Relaxed point defects in ZrTiO4 (P21212)

Each is one defect in a periodic cell, named by the atoms that it adds and removes. Nearby atoms may have rearranged, and its site needn't be the most stable one. Unless it was free, the lattice is the bulk crystal's, which may come from another functional.

One interstitial Cu atom (CuO64Ti16Zr16, charge +2, atomic moments summing to 1 μB), loosely relaxed in r2SCAN:
97
Lattice="-9.4759 0 5.6482 -9.4759 0 -5.6482 0 -10.1929 5.6482" pbc="T T T"
O -10.62 -0.905 -3.569
Ti -9.545 -2.57 -3.279
Ti -7.351 -0.026 -2.484
O -10.718 -3.477 -2.14
O -12.979 -1.645 -2.125
O -8.265 -1.631 -2.119
Cu -4.744 0 -2.142
O -10.854 -5.952 -0.879
O -12.884 -4.273 -0.89
O -8.113 -4.24 -0.879
O -10.811 -0.827 -0.879
O -15.585 -0.824 -0.844
O -6.004 -0.755 -0.844
Zr -11.854 -2.555 -0.465
Zr -7.06 -2.527 -0.458
Zr -9.485 -5.096 0.341
Zr -9.497 -10.173 0.404
Zr -14.227 -5.107 0.365
Zr -4.739 -5.082 0.364
Zr -9.468 -0.016 0.403
Zr -4.745 -0.001 0.697
O -10.558 -8.464 0.813
O -13.21 -6.822 0.831
O -8.476 -6.818 0.806
O -15.245 -3.375 0.821
O -10.492 -3.374 0.803
O -5.756 -3.368 0.831
O -3.696 -1.752 0.847
O -17.913 -1.683 0.843
O -13.202 -1.73 0.806
O -8.408 -1.726 0.813
O -8.407 -9.254 2.045
O -10.559 -0.936 2.043
O -13.081 -9.247 2.149
O -15.353 -5.973 2.083
O -10.615 -5.984 2.059
O -5.888 -5.973 2.056
O -17.833 -4.174 2.07
O -13.077 -4.219 2.056
O -8.352 -4.207 2.057
O -3.613 -4.217 2.083
O -15.338 -0.842 2.15
O -5.887 -0.943 2.151
Ti -14.257 -7.566 2.443
Ti -9.536 -7.572 2.384
Ti -4.831 -7.523 2.351
Ti -14.141 -2.667 2.35
Ti -9.432 -2.617 2.382
Ti -4.712 -2.626 2.445
Ti -11.819 -10.184 3.23
Ti -16.588 -5.051 3.197
Ti -11.817 -5.098 3.221
Ti -7.154 -5.09 3.221
Ti -2.384 -5.146 3.199
Ti -7.149 -0.006 3.23
O -15.466 -8.546 3.523
O -10.718 -8.54 3.517
O -6.042 -8.467 3.464
O -17.724 -6.712 3.509
O -12.976 -6.716 3.535
O -8.265 -6.72 3.503
O -3.522 -6.746 3.514
O -10.703 -3.47 3.503
O -5.993 -3.476 3.536
O -15.441 -3.443 3.515
O -12.918 -1.719 3.46
O -8.251 -1.653 3.517
O -8.156 -9.376 4.738
O -10.809 -0.814 4.74
O -17.633 -9.362 4.768
O -12.858 -9.365 4.802
O -3.488 -9.436 4.805
O -15.559 -5.918 4.759
O -10.807 -5.918 4.762
O -6.102 -5.926 4.76
O -12.865 -4.262 4.76
O -8.159 -4.272 4.76
Zr -7.098 -7.656 5.173
Zr -2.431 -7.665 5.191
Zr -16.591 -7.637 5.185
Zr -11.838 -7.64 5.206
Zr -11.87 -2.534 5.173
Zr -7.129 -2.546 5.207
Zr -14.22 -10.192 6.02
Zr -9.482 -5.099 6.061
O -15.239 -8.459 6.456
O -10.525 -8.503 6.49
O -5.794 -8.441 6.495
O -13.196 -6.813 6.469
O -8.459 -6.835 6.46
O -10.502 -3.354 6.46
O -8.347 -9.287 7.727
O -10.607 -6.017 7.718
O -13.097 -9.354 7.795
Ti -9.43 -7.621 8.02
Ti -11.617 -10.17 8.813
O -10.7 -8.558 9.177

One interstitial Cu atom (CuO128Ti32Zr32, charge +1), relaxed in r2SCAN:
193
Lattice="9.4759 10.1929 0 9.4759 -10.1929 0 9.4759 0 -11.2964" pbc="T T T"
Zr 14.215 -5.1 -10.871
Zr 18.954 -5.101 -10.883
Zr 9.456 0.007 -10.878
Zr 14.22 -0.01 -10.886
Zr 18.969 -0.004 -10.876
Zr 14.206 5.124 -10.89
Zr 18.956 5.09 -10.864
Zr 23.69 -0.001 -10.848
O 17.909 -8.46 -10.453
O 19.978 -6.828 -10.452
O 17.932 -3.374 -10.455
O 15.236 -1.737 -10.46
O 19.993 -1.731 -10.452
O 13.206 1.725 -10.466
O 15.242 3.397 -10.465
O 19.988 3.368 -10.451
O 17.921 6.82 -10.452
O 15.24 -6.821 -10.445
O 13.179 -3.377 -10.448
O 22.659 -3.358 -10.447
O 10.5 -1.711 -10.443
O 24.722 -1.731 -10.447
O 17.931 1.718 -10.449
O 22.66 1.731 -10.448
O 17.821 -5.997 -9.193
O 15.339 -4.199 -9.185
O 20.084 -4.199 -9.192
O 13.054 -0.907 -9.185
O 17.864 -0.924 -9.206
O 22.571 -0.905 -9.173
O 10.557 0.91 -9.206
O 15.416 0.891 -9.203
O 20.086 0.907 -9.187
O 24.811 0.907 -9.174
O 13.089 4.223 -9.197
O 17.829 4.185 -9.188
O 22.561 4.198 -9.183
O 15.34 5.997 -9.187
O 20.071 6.005 -9.185
O 17.813 9.28 -9.19
Ti 18.922 -7.61 -8.872
Ti 14.23 -2.588 -8.887
Ti 18.985 -2.582 -8.871
Ti 23.691 -2.55 -8.864
Ti 14.186 2.64 -8.925
Ti 18.982 2.562 -8.885
Ti 23.685 2.554 -8.867
Ti 18.904 7.618 -8.896
Ti 11.85 -5.086 -8.072
Ti 16.586 -5.099 -8.063
Ti 11.648 -0.066 -8.089
Ti 7.1 0 -8.072
Ti 16.749 0.024 -8.087
Ti 21.328 0.002 -8.073
Ti 11.833 5.108 -8.052
Ti 16.573 5.083 -8.078
O 15.456 -6.737 -7.757
O 17.717 -3.464 -7.767
O 12.971 -3.446 -7.751
O 15.475 -1.662 -7.781
O 20.207 -1.649 -7.769
O 8.229 1.646 -7.766
O 22.446 1.648 -7.759
O 12.896 1.751 -7.814
O 15.458 3.441 -7.756
O 10.704 3.467 -7.76
O 20.2 3.46 -7.763
O 12.971 6.737 -7.754
O 17.697 6.731 -7.765
O 15.456 8.547 -7.757
O 10.684 -1.66 -7.741
Cu 14.155 0.241 -7.699
O 17.74 1.649 -7.743
O 15.555 -9.377 -6.491
O 12.876 -5.917 -6.495
O 17.614 -5.921 -6.498
O 10.823 -4.271 -6.488
O 15.56 -4.277 -6.493
O 20.285 -4.265 -6.499
O 8.136 -0.824 -6.492
O 17.661 -0.838 -6.516
O 22.352 -0.817 -6.491
O 10.795 0.809 -6.511
O 20.294 0.82 -6.491
O 12.86 4.28 -6.483
O 17.613 4.278 -6.493
O 15.551 5.913 -6.497
O 12.881 -0.809 -6.444
O 15.601 0.783 -6.404
Zr 16.586 -7.652 -6.083
Zr 11.869 -2.561 -6.054
Zr 16.582 -2.542 -6.099
Zr 21.321 -2.537 -6.078
Zr 11.837 2.548 -6.082
Zr 21.324 2.548 -6.08
Zr 16.577 2.565 -6.06
Zr 16.577 7.644 -6.08
Zr 9.479 -5.095 -5.215
Zr 14.222 -5.114 -5.219
Zr 4.74 0.001 -5.209
Zr 9.462 -0.014 -5.195
Zr 18.963 0.01 -5.198
Zr 9.471 5.102 -5.216
Zr 14.209 5.109 -5.215
Zr 14.219 -0.015 -5.024
O 13.185 -8.465 -4.8
O 10.506 -6.824 -4.8
O 15.249 -6.833 -4.801
O 8.449 -3.367 -4.803
O 13.194 -3.387 -4.781
O 17.92 -3.363 -4.808
O 15.258 -1.758 -4.781
O 5.767 -1.729 -4.799
O 10.515 -1.73 -4.795
O 19.984 -1.722 -4.795
O 8.448 1.723 -4.8
O 13.18 1.742 -4.797
O 17.92 1.732 -4.792
O 10.5 3.372 -4.805
O 15.237 3.379 -4.79
O 13.18 6.829 -4.797
O 13.092 -6.008 -3.536
O 10.606 -4.191 -3.536
O 15.347 -4.213 -3.533
O 8.353 -0.909 -3.534
O 13.087 -0.936 -3.489
O 17.822 -0.899 -3.536
O 5.866 0.903 -3.534
O 10.607 0.904 -3.539
O 15.339 0.928 -3.486
O 20.077 0.91 -3.532
O 8.354 4.189 -3.541
O 13.082 4.205 -3.532
O 17.823 4.192 -3.537
O 10.597 6.005 -3.538
O 15.337 6.005 -3.534
O 13.087 9.288 -3.535
Ti 14.214 -7.648 -3.216
Ti 9.478 -2.555 -3.223
Ti 14.241 -2.603 -3.195
Ti 18.947 -2.546 -3.223
Ti 9.479 2.55 -3.223
Ti 14.194 2.592 -3.206
Ti 18.948 2.555 -3.221
Ti 14.211 7.648 -3.215
Ti 7.108 -5.089 -2.428
Ti 11.845 -5.108 -2.43
Ti 2.368 -0.002 -2.428
Ti 7.108 0.001 -2.427
Ti 11.827 0.001 -2.405
Ti 16.602 0.004 -2.405
Ti 7.122 5.084 -2.425
Ti 11.835 5.112 -2.423
O 10.718 -6.741 -2.11
O 8.235 -3.454 -2.112
O 12.984 -3.474 -2.092
O 5.983 -1.64 -2.11
O 10.713 -1.64 -2.104
O 15.459 -1.649 -2.105
O 3.494 1.638 -2.112
O 8.237 1.646 -2.11
O 12.969 1.648 -2.111
O 17.713 1.642 -2.101
O 5.987 3.449 -2.111
O 10.717 3.46 -2.112
O 15.449 3.466 -2.101
O 8.236 6.735 -2.112
O 12.966 6.745 -2.106
O 10.714 8.549 -2.108
O 8.136 -5.918 -0.854
O 10.817 -4.277 -0.853
O 15.555 -4.27 -0.859
O 3.4 -0.826 -0.852
O 17.612 -0.832 -0.857
O 6.078 0.825 -0.853
O 10.818 0.831 -0.857
O 12.875 4.278 -0.851
O 10.815 -9.377 -0.844
O 12.872 -5.926 -0.849
O 6.08 -4.272 -0.845
O 8.138 -0.818 -0.844
O 12.866 -0.812 -0.829
O 15.563 0.812 -0.825
O 8.138 4.273 -0.845
O 10.815 5.921 -0.842
Zr 11.843 -7.651 -0.436
Zr 7.115 -2.549 -0.434
Zr 11.845 -2.548 -0.438
Zr 16.572 -2.549 -0.439
Zr 7.113 2.543 -0.432
Zr 11.86 2.553 -0.44
Zr 16.573 2.553 -0.432
Zr 11.837 7.652 -0.426

One interstitial Co atom (CoO64Ti16Zr16, charge +3), loosely relaxed in r2SCAN:
97
Lattice="-9.4759 0 5.6482 -9.4759 0 -5.6482 0 -10.1929 5.6482" pbc="T T T"
O -10.583 -0.875 -3.522
Ti -9.504 -2.527 -3.241
Ti -11.897 -0.075 -2.398
Ti -7.127 -0.118 -2.352
O -10.718 -3.431 -2.099
O -12.972 -1.67 -2.099
O -8.239 -1.635 -2.081
O -8.116 -4.263 -0.862
O -15.575 -0.838 -0.861
O -10.77 -5.921 -0.838
O -12.85 -4.273 -0.834
O -10.84 -0.829 -0.832
O -6.07 -0.809 -0.85
Zr -11.847 -2.551 -0.367
Zr -7.095 -2.559 -0.388
Zr -9.462 -10.176 0.425
Zr -14.219 -5.095 0.424
Zr -9.418 -5.111 0.427
Zr -4.753 -5.118 0.425
Zr -9.47 -0.007 0.426
Zr -4.697 -0.009 0.45
O -8.309 -6.872 0.848
O -10.466 -3.406 0.842
O -13.223 -1.692 0.842
O -10.497 -8.448 0.877
O -13.172 -6.816 0.857
O -15.248 -3.375 0.86
O -5.773 -3.422 0.875
O -3.7 -1.763 0.86
O -17.916 -1.68 0.877
O -8.441 -1.727 0.863
O -13.066 -9.302 2.104
O -8.267 -9.177 2.126
Co -7.108 -7.647 2.112
O -5.947 -6.119 2.125
O -15.344 -6.007 2.091
O -10.62 -6.006 2.085
O -13.08 -4.167 2.11
O -8.34 -4.206 2.114
O -3.631 -4.225 2.126
O -17.828 -4.148 2.085
O -5.862 -0.953 2.085
O -15.352 -0.896 2.115
O -10.61 -0.934 2.111
Ti -14.176 -7.642 2.396
Ti -9.48 -2.575 2.42
Ti -4.707 -2.572 2.406
Ti -14.213 -2.524 2.417
Ti -4.488 -7.672 2.452
Ti -9.728 -7.616 2.452
Ti -11.891 -5.075 3.24
Ti -16.556 -5.021 3.172
Ti -7.135 -0.081 3.173
Ti -11.803 -0.026 3.241
Ti -7.087 -4.979 3.297
Ti -2.315 -5.023 3.25
O -6.035 -8.469 3.427
O -8.181 -6.827 3.427
O -15.433 -8.6 3.477
O -17.734 -6.694 3.478
O -12.974 -6.74 3.544
O -10.726 -3.471 3.546
O -15.45 -3.426 3.543
O -8.241 -1.676 3.544
O -12.966 -1.63 3.545
O -10.759 -8.582 3.582
O -3.456 -6.712 3.583
O -5.976 -3.467 3.566
O -17.635 -9.395 4.756
O -12.92 -9.372 4.811
O -8.125 -9.366 4.811
O -3.425 -9.334 4.772
O -10.786 -5.962 4.771
O -15.532 -5.901 4.756
O -6.089 -5.929 4.811
O -12.87 -4.303 4.81
O -8.143 -4.293 4.798
O -10.82 -0.799 4.812
Zr -16.584 -7.649 4.913
Zr -11.852 -7.664 5.216
Zr -2.362 -7.628 5.216
Zr -11.845 -2.55 5.191
Zr -7.11 -7.647 5.283
Zr -7.119 -2.54 5.259
Zr -14.274 -10.182 6.074
Zr -9.518 -5.094 6.098
O -10.518 -8.477 6.504
O -5.737 -8.483 6.469
O -15.383 -8.421 6.496
O -13.193 -6.845 6.526
O -8.477 -6.809 6.47
O -10.514 -3.339 6.507
O -13.071 -9.288 7.733
O -8.347 -9.287 7.74
O -10.624 -5.992 7.752
Ti -9.513 -7.653 8.044
O -10.717 -8.554 9.192

One interstitial Co atom (CoO64Ti16Zr16, charge +1, atomic moments summing to 2 μB), relaxed in r2SCAN:
97
Lattice="-9.4759 0 5.6482 -9.4759 0 -5.6482 0 -10.1929 5.6482" pbc="T T T"
O -10.605 -0.898 -3.525
Ti -9.471 -2.532 -3.22
Ti -11.879 -0.045 -2.412
Ti -7.105 -0.013 -2.379
O -10.715 -3.439 -2.092
O -12.981 -1.649 -2.091
O -8.235 -1.638 -2.095
O -8.13 -4.265 -0.856
O -15.566 -0.824 -0.857
O -10.798 -5.913 -0.843
O -12.867 -4.269 -0.834
O -10.829 -0.82 -0.835
O -6.066 -0.832 -0.835
Zr -11.847 -2.545 -0.4
Zr -7.108 -2.544 -0.416
Zr -14.219 -5.087 0.44
Zr -9.46 -5.084 0.42
Zr -14.235 -0.003 0.419
Zr -9.476 -0.002 0.438
Zr -4.721 -0.002 0.435
Zr -9.468 -10.182 0.451
Zr -4.752 -5.102 0.451
O -8.425 -6.816 0.835
O -10.524 -8.454 0.868
O -13.188 -6.818 0.853
O -15.25 -3.364 0.855
O -10.496 -3.37 0.855
O -5.764 -3.374 0.857
O -17.928 -1.715 0.859
O -13.198 -1.717 0.857
O -8.444 -1.723 0.858
O -3.701 -1.727 0.866
O -13.081 -9.289 2.116
O -8.356 -9.288 2.115
Co -7.11 -7.645 2.143
O -15.348 -6 2.102
O -10.644 -5.989 2.096
O -5.865 -5.997 2.116
O -17.827 -4.169 2.106
O -13.093 -4.18 2.116
O -8.358 -4.194 2.118
O -3.615 -4.189 2.122
O -15.335 -0.894 2.118
O -10.602 -0.908 2.116
O -5.868 -0.919 2.105
Ti -4.556 -7.683 2.441
Ti -14.195 -7.649 2.42
Ti -9.662 -7.597 2.442
Ti -9.472 -2.576 2.429
Ti -4.743 -2.558 2.428
Ti -14.225 -2.509 2.43
Ti -16.565 -5.052 3.199
Ti -11.891 -5.065 3.246
Ti -2.336 -5.043 3.236
Ti -11.803 -0.021 3.248
Ti -7.127 -0.035 3.199
Ti -7.111 -5.071 3.269
O -15.45 -8.568 3.511
O -17.722 -6.715 3.513
O -12.983 -6.735 3.547
O -15.456 -3.438 3.538
O -8.24 -1.651 3.537
O -10.75 -8.571 3.568
O -5.938 -8.54 3.565
O -8.28 -6.744 3.565
O -3.468 -6.712 3.566
O -10.729 -3.454 3.55
O -5.985 -3.451 3.552
O -12.968 -1.635 3.551
O -17.63 -9.383 4.786
O -12.898 -9.369 4.805
O -8.125 -9.362 4.814
O -3.402 -9.35 4.797
O -15.542 -5.899 4.786
O -10.816 -5.932 4.796
O -6.092 -5.92 4.815
O -12.878 -4.277 4.814
O -8.153 -4.259 4.813
O -10.816 -0.813 4.813
Zr -16.585 -7.642 5.061
Zr -11.848 -7.653 5.215
Zr -2.374 -7.627 5.215
Zr -11.847 -2.543 5.227
Zr -7.115 -2.544 5.232
Zr -7.11 -7.639 5.282
Zr -9.5 -5.087 6.084
O -15.27 -8.466 6.481
O -10.505 -8.463 6.499
O -5.758 -8.478 6.506
O -13.168 -6.826 6.518
O -8.46 -6.803 6.508
O -10.516 -3.361 6.511
O -13.05 -9.293 7.744
O -8.347 -9.28 7.75
O -10.614 -5.992 7.764
Ti -9.496 -7.634 8.068
O -10.713 -8.547 9.195

One interstitial Co atom (CoO64Ti16Zr16, charge +2, atomic moments summing to 1 μB), loosely relaxed in r2SCAN:
97
Lattice="-9.4759 0 5.6482 -9.4759 0 -5.6482 0 -10.1929 5.6482" pbc="T T T"
Zr -9.466 -0.001 -5.216
O -10.612 -0.906 -3.53
Ti -9.504 -2.539 -3.239
Ti -11.895 -0.067 -2.407
Ti -7.162 -0.091 -2.384
O -10.717 -3.437 -2.092
O -12.973 -1.665 -2.091
O -8.247 -1.656 -2.088
O -8.116 -4.275 -0.855
O -15.574 -0.826 -0.855
O -10.773 -5.922 -0.837
O -12.854 -4.273 -0.833
O -10.837 -0.828 -0.832
O -6.078 -0.818 -0.844
Zr -11.846 -2.55 -0.374
Zr -7.102 -2.553 -0.407
Zr -14.215 -5.095 0.433
Zr -9.427 -5.113 0.434
Zr -4.749 -5.102 0.432
Zr -9.476 -0.008 0.433
Zr -4.715 -0.01 0.431
O -10.471 -3.404 0.846
O -13.218 -1.696 0.847
O -10.502 -8.452 0.86
O -8.329 -6.86 0.855
O -13.173 -6.819 0.852
O -15.247 -3.374 0.857
O -5.757 -3.384 0.857
O -17.931 -1.717 0.858
O -8.442 -1.726 0.859
O -3.694 -1.741 0.858
O -13.072 -9.3 2.106
O -8.375 -9.32 2.131
Co -7.108 -7.647 2.131
O -15.344 -6.007 2.095
O -10.616 -6.017 2.091
O -5.84 -5.974 2.132
O -17.83 -4.167 2.093
O -13.077 -4.173 2.108
O -8.334 -4.199 2.112
O -3.602 -4.194 2.117
O -15.355 -0.901 2.113
O -10.613 -0.928 2.108
O -5.859 -0.933 2.093
Ti -4.532 -7.654 2.442
Ti -14.181 -7.649 2.4
Ti -9.683 -7.639 2.44
Ti -9.47 -2.582 2.42
Ti -4.709 -2.56 2.409
Ti -14.222 -2.517 2.419
Ti -11.882 -5.078 3.235
Ti -16.559 -5.034 3.183
Ti -2.319 -5.032 3.241
Ti -7.131 -0.067 3.183
Ti -11.809 -0.023 3.236
Ti -7.052 -5.008 3.266
O -15.438 -8.586 3.489
O -6.018 -8.487 3.464
O -8.197 -6.808 3.463
O -17.73 -6.708 3.489
O -12.972 -6.741 3.537
O -10.719 -3.468 3.544
O -15.452 -3.436 3.538
O -8.238 -1.665 3.538
O -12.973 -1.633 3.544
O -10.758 -8.584 3.57
O -3.457 -6.709 3.571
O -5.968 -3.445 3.56
O -17.636 -9.391 4.768
O -12.918 -9.372 4.811
O -8.13 -9.369 4.808
O -3.422 -9.339 4.777
O -10.792 -5.956 4.777
O -15.531 -5.904 4.769
O -6.084 -5.926 4.809
O -12.861 -4.294 4.802
O -8.136 -4.284 4.804
O -10.828 -0.807 4.803
Zr -16.584 -7.647 4.96
Zr -11.85 -7.662 5.21
Zr -2.366 -7.631 5.21
Zr -11.845 -2.549 5.201
Zr -7.115 -2.548 5.241
Zr -7.109 -7.647 5.273
Zr -14.265 -10.18 6.082
Zr -9.5 -5.091 6.079
O -10.516 -8.474 6.499
O -5.742 -8.48 6.475
O -15.363 -8.433 6.504
O -13.187 -6.842 6.51
O -8.472 -6.813 6.477
O -10.519 -3.359 6.505
O -13.075 -9.277 7.739
O -8.347 -9.287 7.743
O -10.618 -5.994 7.754
Ti -9.509 -7.645 8.048
O -10.718 -8.553 9.185

One interstitial Co atom (CoO64Ti16Zr16, charge +4, atomic moments summing to 1 μB), loosely relaxed in r2SCAN:
97
Lattice="-9.4759 0 5.6482 -9.4759 0 -5.6482 0 -10.1929 5.6482" pbc="T T T"
O -10.575 -0.862 -3.521
Ti -9.518 -2.524 -3.244
Ti -11.902 -0.083 -2.392
Ti -7.122 -0.167 -2.321
O -10.721 -3.428 -2.097
O -12.969 -1.673 -2.097
O -8.241 -1.641 -2.067
O -8.114 -4.262 -0.866
O -15.576 -0.84 -0.865
O -10.767 -5.925 -0.837
O -12.85 -4.273 -0.833
O -10.84 -0.828 -0.832
O -6.066 -0.814 -0.848
Zr -11.845 -2.55 -0.361
Zr -7.095 -2.575 -0.366
Zr -9.472 -10.181 0.403
Zr -14.222 -5.097 0.421
Zr -9.417 -5.101 0.418
Zr -4.743 -5.115 0.403
Zr -9.469 -0.005 0.422
Zr -4.682 -0.006 0.46
O -10.46 -3.41 0.84
O -13.229 -1.689 0.84
O -10.483 -8.444 0.883
O -8.287 -6.885 0.856
O -13.169 -6.814 0.858
O -15.252 -3.38 0.869
O -5.776 -3.442 0.893
O -3.7 -1.772 0.861
O -17.913 -1.659 0.895
O -8.437 -1.721 0.871
O -13.056 -9.3 2.099
O -8.226 -9.131 2.128
Co -7.108 -7.646 2.121
O -5.989 -6.162 2.127
O -15.346 -6.01 2.089
O -10.625 -6.001 2.074
O -13.08 -4.164 2.106
O -8.338 -4.208 2.11
O -3.639 -4.238 2.127
O -17.829 -4.136 2.079
O -5.861 -0.965 2.079
O -15.353 -0.893 2.111
O -10.61 -0.937 2.107
Ti -14.169 -7.639 2.391
Ti -9.485 -2.576 2.417
Ti -4.695 -2.576 2.405
Ti -14.207 -2.524 2.415
Ti -4.449 -7.685 2.457
Ti -9.766 -7.607 2.459
Ti -11.896 -5.073 3.236
Ti -16.549 -5.001 3.162
Ti -7.141 -0.101 3.164
Ti -11.795 -0.029 3.237
Ti -2.312 -5.017 3.256
Ti -7.095 -4.934 3.327
O -6.039 -8.453 3.41
O -8.177 -6.84 3.411
O -15.421 -8.611 3.471
O -17.746 -6.684 3.473
O -12.974 -6.738 3.547
O -10.726 -3.475 3.545
O -15.446 -3.42 3.55
O -12.965 -1.626 3.545
O -10.763 -8.585 3.587
O -3.452 -6.709 3.587
O -5.974 -3.46 3.581
O -8.245 -1.681 3.55
O -17.633 -9.397 4.756
O -12.923 -9.37 4.811
O -8.121 -9.36 4.799
O -3.435 -9.326 4.761
O -10.779 -5.969 4.76
O -15.534 -5.897 4.755
O -6.094 -5.935 4.799
O -12.869 -4.302 4.807
O -8.149 -4.287 4.8
O -10.821 -0.8 4.808
Zr -16.582 -7.648 4.853
Zr -11.852 -7.667 5.219
Zr -2.364 -7.627 5.219
Zr -11.845 -2.55 5.183
Zr -7.109 -7.646 5.312
Zr -7.121 -2.526 5.282
Zr -14.275 -10.191 6.067
Zr -9.533 -5.095 6.108
O -10.52 -8.479 6.505
O -5.732 -8.49 6.468
O -15.402 -8.408 6.503
O -13.204 -6.849 6.532
O -8.482 -6.803 6.47
O -10.514 -3.328 6.508
O -13.065 -9.292 7.723
O -8.344 -9.285 7.737
O -10.635 -5.994 7.748
Ti -9.521 -7.655 8.04
O -10.716 -8.556 9.196
